Relaxed crystal structures

Sm5TlSi2 (I4/mcm), relaxed in r2SCAN+rVV10:
{"group": "I4/mcm", "cell": {"a": 7.806, "c": 14.194}, "sites": [["Sm", "4c", 0, 0, 0], ["Sm", "16l", 0.1719, 0.6719, 0.1401], ["Tl", "4a", 0, 0, 0.25], ["Si", "8h", 0.378, 0.878, 0]]}

SmTlSi (Cmcm), relaxed in r2SCAN+rVV10:
{"group": "Cmcm", "cell": {"a": 4.167, "b": 18.226, "c": 3.837}, "sites": [["Sm", "4c", 0, 0.4097, 0.25], ["Tl", "4c", 0, 0.2103, 0.25], ["Si", "4c", 0, 0.0387, 0.25]]}

TlSi6 (P-3m1), relaxed in r2SCAN+rVV10:
{"group": "P-3m1", "cell": {"a": 3.821, "c": 23.969}, "sites": [["Si", "2c", 0, 0, 0.0491], ["Si", "2d", "1/3", "2/3", 0.0822], ["Si", "2d", "1/3", "2/3", 0.1804], ["Si", "2d", "2/3", "1/3", 0.2131], ["Si", "2d", "2/3", "1/3", 0.3115], ["Si", "2c", 0, 0, 0.3475], ["Tl", "2d", "2/3", "1/3", 0.4422]]}

TlSi6 (R-3m), no spin, relaxed in r2SCAN+rVV10:
{"group": "R-3m", "cell": {"a": 3.845, "c": 71.119}, "sites": [["Si", "6c", 0, 0, 0.0165], ["Si", "6c", 0, 0, 0.3609], ["Si", "6c", 0, 0, 0.394], ["Si", "6c", 0, 0, 0.7383], ["Si", "6c", 0, 0, 0.7715], ["Si", "6c", 0, 0, 0.1156], ["Tl", "6c", 0, 0, 0.1526]]}

Tl3Si26 (P-3m1), relaxed in r2SCAN+rVV10:
{"group": "P-3m1", "cell": {"a": 3.843, "c": 48.158}, "sites": [["Tl", "1a", 0, 0, 0], ["Tl", "2d", "1/3", "2/3", 0.0457], ["Si", "2d", "1/3", "2/3", 0.1014], ["Si", "2d", "2/3", "1/3", 0.1171], ["Si", "2d", "2/3", "1/3", 0.1661], ["Si", "2c", 0, 0, 0.1823], ["Si", "2c", 0, 0, 0.2312], ["Si", "2d", "1/3", "2/3", 0.2475], ["Si", "2d", "1/3", "2/3", 0.2963], ["Si", "2d", "2/3", "1/3", 0.3126], ["Si", "2d", "2/3", "1/3", 0.3615], ["Si", "2c", 0, 0, 0.3778], ["Si", "2c", 0, 0, 0.4267], ["Si", "2d", "1/3", "2/3", 0.443], ["Si", "2d", "1/3", "2/3", 0.4919]]}

Tl3Si26 (P-3m1), relaxed in PBEsol:
{"group": "P-3m1", "cell": {"a": 3.84, "c": 48.145}, "sites": [["Tl", "1a", 0, 0, 0], ["Tl", "2d", "1/3", "2/3", 0.0458], ["Si", "2d", "1/3", "2/3", 0.1013], ["Si", "2d", "2/3", "1/3", 0.1171], ["Si", "2d", "2/3", "1/3", 0.1662], ["Si", "2c", 0, 0, 0.1823], ["Si", "2c", 0, 0, 0.2312], ["Si", "2d", "1/3", "2/3", 0.2475], ["Si", "2d", "1/3", "2/3", 0.2963], ["Si", "2d", "2/3", "1/3", 0.3126], ["Si", "2d", "2/3", "1/3", 0.3615], ["Si", "2c", 0, 0, 0.3778], ["Si", "2c", 0, 0, 0.4267], ["Si", "2d", "1/3", "2/3", 0.443], ["Si", "2d", "1/3", "2/3", 0.4918]]}

TlSi9 (R-3m), relaxed in r2SCAN+rVV10:
{"group": "R-3m", "cell": {"a": 3.847, "c": 99.336}, "sites": [["Tl", "6c", 0, 0, 0.3433], ["Si", "6c", 0, 0, 0.3698], ["Si", "6c", 0, 0, 0.0442], ["Si", "6c", 0, 0, 0.068], ["Si", "6c", 0, 0, 0.7425], ["Si", "6c", 0, 0, 0.7662], ["Si", "6c", 0, 0, 0.4408], ["Si", "6c", 0, 0, 0.4645], ["Si", "6c", 0, 0, 0.139], ["Si", "6c", 0, 0, 0.1627]]}

Tl3Si26 (R3m), relaxed in r2SCAN+rVV10:
{"group": "R3m", "cell": {"a": 3.833, "c": 145.526}, "sites": [["Tl", "3a", 0, 0, 0], ["Tl", "3a", 0, 0, 0.3493], ["Tl", "3a", 0, 0, 0.6484], ["Si", "3a", 0, 0, 0.3676], ["Si", "3a", 0, 0, 0.7062], ["Si", "3a", 0, 0, 0.7224], ["Si", "3a", 0, 0, 0.0612], ["Si", "3a", 0, 0, 0.0773], ["Si", "3a", 0, 0, 0.4161], ["Si", "3a", 0, 0, 0.4323], ["Si", "3a", 0, 0, 0.771], ["Si", "3a", 0, 0, 0.7872], ["Si", "3a", 0, 0, 0.1259], ["Si", "3a", 0, 0, 0.1421], ["Si", "3a", 0, 0, 0.4809], ["Si", "3a", 0, 0, 0.497], ["Si", "3a", 0, 0, 0.8358], ["Si", "3a", 0, 0, 0.8519], ["Si", "3a", 0, 0, 0.1907], ["Si", "3a", 0, 0, 0.2069], ["Si", "3a", 0, 0, 0.5456], ["Si", "3a", 0, 0, 0.5618], ["Si", "3a", 0, 0, 0.9005], ["Si", "3a", 0, 0, 0.9167], ["Si", "3a", 0, 0, 0.2555], ["Si", "3a", 0, 0, 0.2716], ["Si", "3a", 0, 0, 0.6103], ["Si", "3a", 0, 0, 0.6266], ["Si", "3a", 0, 0, 0.9657]]}

TlSi9 (R-3m), no spin, relaxed in r2SCAN+rVV10:
{"group": "R-3m", "cell": {"a": 3.845, "c": 99.316}, "sites": [["Tl", "6c", 0, 0, 0.3433], ["Si", "6c", 0, 0, 0.3698], ["Si", "6c", 0, 0, 0.7109], ["Si", "6c", 0, 0, 0.7347], ["Si", "6c", 0, 0, 0.0758], ["Si", "6c", 0, 0, 0.0996], ["Si", "6c", 0, 0, 0.4408], ["Si", "6c", 0, 0, 0.4645], ["Si", "6c", 0, 0, 0.8057], ["Si", "6c", 0, 0, 0.8294]]}

Tl3Si26 (P3m1), relaxed in r2SCAN+rVV10:
{"group": "P3m1", "cell": {"a": 3.833, "c": 48.412}, "sites": [["Tl", "1a", 0, 0, 0], ["Tl", "1b", "1/3", "2/3", 0.0476], ["Tl", "1b", "1/3", "2/3", 0.9463], ["Si", "1b", "1/3", "2/3", 0.1028], ["Si", "1c", "2/3", "1/3", 0.1185], ["Si", "1c", "2/3", "1/3", 0.1674], ["Si", "1a", 0, 0, 0.1835], ["Si", "1a", 0, 0, 0.2321], ["Si", "1b", "1/3", "2/3", 0.2484], ["Si", "1b", "1/3", "2/3", 0.297], ["Si", "1c", "2/3", "1/3", 0.3133], ["Si", "1c", "2/3", "1/3", 0.3619], ["Si", "1a", 0, 0, 0.3782], ["Si", "1a", 0, 0, 0.4268], ["Si", "1b", "1/3", "2/3", 0.4431], ["Si", "1b", "1/3", "2/3", 0.4917], ["Si", "1c", "2/3", "1/3", 0.508], ["Si", "1c", "2/3", "1/3", 0.5566], ["Si", "1a", 0, 0, 0.5729], ["Si", "1a", 0, 0, 0.6215], ["Si", "1b", "1/3", "2/3", 0.6378], ["Si", "1b", "1/3", "2/3", 0.6864], ["Si", "1c", "2/3", "1/3", 0.7027], ["Si", "1c", "2/3", "1/3", 0.7513], ["Si", "1a", 0, 0, 0.7676], ["Si", "1a", 0, 0, 0.8162], ["Si", "1b", "1/3", "2/3", 0.8323], ["Si", "1b", "1/3", "2/3", 0.8811], ["Si", "1c", "2/3", "1/3", 0.8986]]}
